Relaxed point defects in Mg4Se3S (R3m)

Each is one defect in a periodic cell, named by the atoms that it adds and removes. Nearby atoms may have rearranged, and its site needn't be the most stable one. Unless it was free, the lattice is the bulk crystal's, which may come from another functional.

One interstitial Ga atom (GaMg28S7Se21, charge +3), loosely relaxed in r2SCAN+rVV10:
57
Lattice="-10.3502 -3.5854 0 -8.2802 7.1708 0 -2.07 -1.1951 -13.5403" pbc="T T T"
Mg -14.48 -1.205 -13.452
Mg -10.356 -1.219 -13.458
Mg -10.364 5.971 -13.457
Mg -8.29 2.384 -13.436
Mg -6.22 -1 -13.322
Mg -16.743 2.27 -13.336
Mg -12.251 2.279 -13.33
S -14.499 3.57 -12.934
S -10.39 -3.584 -12.756
S -16.56 -0.059 -12.759
S -12.414 -0.049 -12.752
S -8.328 0.014 -12.754
S -10.323 3.602 -12.751
S -4.115 0.012 -12.744
Mg -10.384 -3.6 -10.303
Mg -16.577 -0.04 -10.303
Mg -12.397 -0.035 -10.298
Mg -8.303 0.015 -10.296
Mg -4.137 0.017 -10.286
Mg -10.325 3.582 -10.291
Mg -14.493 3.568 -10.113
Se -8.299 -2.393 -9.489
Se -14.49 1.157 -9.484
Se -12.41 4.781 -9.473
Se -8.262 4.779 -9.451
Se -12.422 -2.399 -9.422
Se -10.361 1.201 -9.445
Se -6.222 1.175 -9.444
Mg -12.409 -2.38 -6.885
Mg -8.306 -2.378 -6.926
Mg -14.487 1.142 -6.923
Mg -10.353 1.185 -6.904
Mg -6.252 1.208 -6.908
Mg -12.416 4.785 -6.908
Mg -8.253 4.803 -6.914
Se -14.51 -1.236 -5.983
Se -10.347 -1.189 -5.989
Se -6.218 -1.193 -6.046
Se -16.516 2.403 -6.02
Se -12.436 2.385 -6.045
Se -8.309 2.426 -5.993
Se -10.341 5.974 -6.029
Mg -6.401 -1.108 -3.572
Mg -12.41 2.191 -3.569
Mg -10.177 6.098 -3.558
Mg -10.344 -1.188 -3.464
Mg -16.675 2.319 -3.531
Mg -8.151 2.344 -3.509
Mg -4.16 2.546 -3.498
Se -10.271 -3.55 -2.493
Se -12.425 -0.07 -2.489
Se -4.146 -0.127 -2.466
Se -8.336 0.06 -2.491
Se -14.386 3.643 -2.471
Se -6.216 3.608 -2.484
Se -10.457 3.662 -2.466
Ga -12.426 4.781 -1.681

One interstitial Ga atom (GaMg28S7Se21, charge +1), relaxed in r2SCAN+rVV10:
57
Lattice="-10.3502 -3.5854 0 -8.2802 7.1708 0 -2.07 -1.1951 -13.5403" pbc="T T T"
Mg -6.218 -1.199 -13.452
Mg -16.571 2.389 -13.458
Mg -12.426 2.394 -13.451
Mg -8.273 2.383 -13.493
Mg -14.498 -1.212 -13.447
Mg -10.372 -1.173 -13.434
Mg -20.675 2.396 -13.441
S -10.338 -3.563 -12.751
S -16.561 -0.001 -12.773
S -8.283 0 -12.767
S -4.136 -0.016 -12.776
S -14.502 3.581 -12.78
S -10.34 3.58 -12.794
S -12.447 0.01 -12.749
Mg -10.328 3.565 -10.358
Mg -10.346 -3.577 -10.31
Mg -16.567 0.004 -10.328
Mg -12.431 0.007 -10.309
Mg -8.28 0.002 -10.324
Mg -4.144 0.017 -10.341
Mg -14.52 3.571 -10.344
Se -12.419 4.772 -9.534
Se -12.425 -2.389 -9.443
Se -8.275 -2.382 -9.431
Se -14.5 1.2 -9.434
Se -10.35 1.196 -9.44
Se -6.21 1.199 -9.446
Se -8.288 4.784 -9.449
Mg -12.419 4.777 -7.041
Mg -12.418 -2.367 -6.895
Mg -8.308 -2.401 -6.884
Mg -14.513 1.176 -6.888
Mg -10.331 1.18 -6.89
Mg -6.22 1.224 -6.898
Mg -8.254 4.771 -6.9
Se -14.492 -1.204 -5.99
Se -10.355 -1.194 -5.967
Se -6.236 -1.178 -5.987
Se -16.556 2.392 -5.984
Se -12.421 2.361 -5.984
Se -8.286 2.397 -5.986
Se -10.322 5.99 -5.989
Ga -12.427 4.788 -4.253
Mg -10.35 -1.201 -3.42
Mg -16.516 2.349 -3.439
Mg -4.182 2.359 -3.444
Mg -8.283 2.451 -3.438
Mg -6.416 -1.092 -3.343
Mg -12.416 2.181 -3.342
Mg -10.174 6.094 -3.344
Se -10.212 -3.551 -2.471
Se -12.448 -0.135 -2.474
Se -4.16 -0.019 -2.51
Se -8.394 0.105 -2.464
Se -14.484 3.591 -2.514
Se -10.363 3.61 -2.506
Se -6.201 3.575 -2.522

One interstitial Ga atom (GaMg28S7Se21, charge +2, atomic moments summing to 0.7 μB), relaxed in r2SCAN+rVV10:
57
Lattice="-10.3502 -3.5854 0 -8.2802 7.1708 0 -2.07 -1.1951 -13.5403" pbc="T T T"
Mg -6.219 -1.215 -13.451
Mg -16.565 2.391 -13.46
Mg -8.268 2.38 -13.487
Mg -14.507 -1.214 -13.423
Mg -10.378 -1.165 -13.408
Mg -20.665 2.396 -13.416
Mg -12.44 2.397 -13.45
S -10.323 -3.56 -12.751
S -16.567 0.011 -12.768
S -8.273 -0.004 -12.775
S -4.142 -0.027 -12.797
S -14.508 3.577 -12.797
S -10.347 3.568 -12.819
S -12.458 0.019 -12.749
Mg -4.147 0.024 -10.361
Mg -14.53 3.566 -10.359
Mg -10.323 3.551 -10.379
Mg -10.329 -3.575 -10.304
Mg -16.57 0.011 -10.311
Mg -12.436 0.004 -10.302
Mg -8.278 0.007 -10.322
Se -12.419 4.77 -9.584
Se -12.423 -2.403 -9.443
Se -8.26 -2.372 -9.416
Se -14.496 1.209 -9.42
Se -10.359 1.196 -9.429
Se -6.205 1.195 -9.438
Se -8.303 4.786 -9.441
Mg -12.418 4.779 -7.122
Mg -12.418 -2.373 -6.899
Mg -8.298 -2.4 -6.877
Mg -14.535 1.212 -6.883
Mg -10.335 1.186 -6.886
Mg -6.178 1.221 -6.897
Mg -8.28 4.735 -6.901
Se -14.47 -1.176 -5.997
Se -10.352 -1.193 -5.964
Se -16.597 2.394 -5.99
Se -8.269 2.363 -5.991
Se -6.158 -1.218 -5.918
Se -12.426 2.448 -5.921
Se -10.392 5.948 -5.925
Ga -12.425 4.791 -4.235
Mg -16.48 2.341 -3.461
Mg -4.207 2.33 -3.467
Mg -8.294 2.487 -3.459
Mg -10.35 -1.198 -3.418
Mg -6.495 -1.05 -3.313
Mg -12.417 2.091 -3.318
Mg -10.09 6.142 -3.319
Se -4.156 -0.111 -2.581
Se -14.407 3.631 -2.582
Se -10.442 3.657 -2.577
Se -12.475 -0.205 -2.453
Se -6.2 3.575 -2.524
Se -10.134 -3.533 -2.45
Se -8.443 0.164 -2.441
